Relaxed structures: ZnO/Mg0.125Zn0.875O on ZnO(0001)

Each layer is strained to the substrate's lattice, and an alloy is one quasirandom cell.

A superlattice of the two layers (Mg3O48Zn45), relaxed in r2SCAN:
96
Lattice="6.456 0 0 -3.228 5.5911 0 0 0 31.2512" pbc="T T T"
O 0 1.868 0.656
O 3.228 1.866 0.653
O -1.614 4.662 0.654
O 1.613 4.662 0.654
Zn 1.615 0.934 1.284
Zn 4.841 0.934 1.284
Zn 0 3.732 1.287
Zn 3.228 3.729 1.283
O 1.614 0.933 3.26
O 4.842 0.933 3.26
O 0 3.729 3.262
O 3.228 3.729 3.259
Zn 0 1.865 3.891
Zn 3.228 1.865 3.891
Zn -1.615 4.661 3.891
Zn 1.614 4.661 3.891
O 0 1.865 5.867
O 3.228 1.865 5.867
O -1.614 4.66 5.867
O 1.614 4.66 5.867
Zn 1.614 0.933 6.499
Zn 4.842 0.933 6.499
Zn 0 3.728 6.499
Zn 3.228 3.728 6.499
O 1.614 0.933 8.477
O 4.842 0.933 8.477
O 0 3.729 8.476
O 3.228 3.729 8.476
Zn 0 1.866 9.109
Zn 3.228 1.865 9.108
Zn -1.614 4.66 9.109
Zn 1.614 4.66 9.109
O 0 1.868 11.088
O 3.228 1.867 11.086
O -1.613 4.661 11.088
O 1.614 4.661 11.088
Zn 1.614 0.935 11.718
Zn 4.842 0.935 11.718
Zn 0 3.731 11.725
Zn 3.228 3.73 11.721
O 1.616 0.938 13.697
O 4.841 0.938 13.697
O 0 3.734 13.707
O 3.228 3.731 13.7
Zn 0.001 1.863 14.334
Zn 3.228 1.867 14.335
Zn -1.618 4.668 14.334
Zn 1.619 4.668 14.334
O 0 1.884 16.31
O 3.228 1.866 16.315
O -1.602 4.659 16.313
O 1.603 4.659 16.313
Zn 1.603 0.933 16.934
Zn 4.854 0.933 16.934
Mg 0 3.734 16.932
Zn 3.228 3.741 16.927
O 1.607 0.926 18.914
O 4.849 0.926 18.914
O 0 3.721 18.892
O 3.228 3.723 18.909
Zn 3.228 1.856 19.529
Zn -1.609 4.649 19.539
Zn 1.61 4.649 19.539
Zn 0 1.868 19.559
O 3.228 1.848 21.506
O 0 1.856 21.534
O -1.614 4.643 21.515
O 1.613 4.643 21.515
Zn 1.62 0.914 22.141
Zn 4.835 0.914 22.141
Zn 3.228 3.709 22.141
Zn 0 3.724 22.16
O 1.603 0.932 24.115
O 4.852 0.931 24.115
O 0 3.709 24.134
O 3.228 3.718 24.115
Zn 3.228 1.846 24.736
Mg 0 1.852 24.728
Zn -1.613 4.661 24.737
Zn 1.612 4.661 24.737
O 0 1.887 26.684
O 3.228 1.865 26.711
O -1.603 4.66 26.712
O 1.602 4.66 26.712
Zn 1.597 0.938 27.327
Zn 4.859 0.938 27.327
Mg 0 3.731 27.327
Zn 3.228 3.74 27.324
O 1.61 0.937 29.302
O 4.845 0.937 29.302
O 0 3.733 29.281
O 3.228 3.732 29.303
Zn 0 1.878 29.935
Zn 3.228 1.866 29.926
Zn -1.61 4.661 29.931
Zn 1.61 4.661 29.931
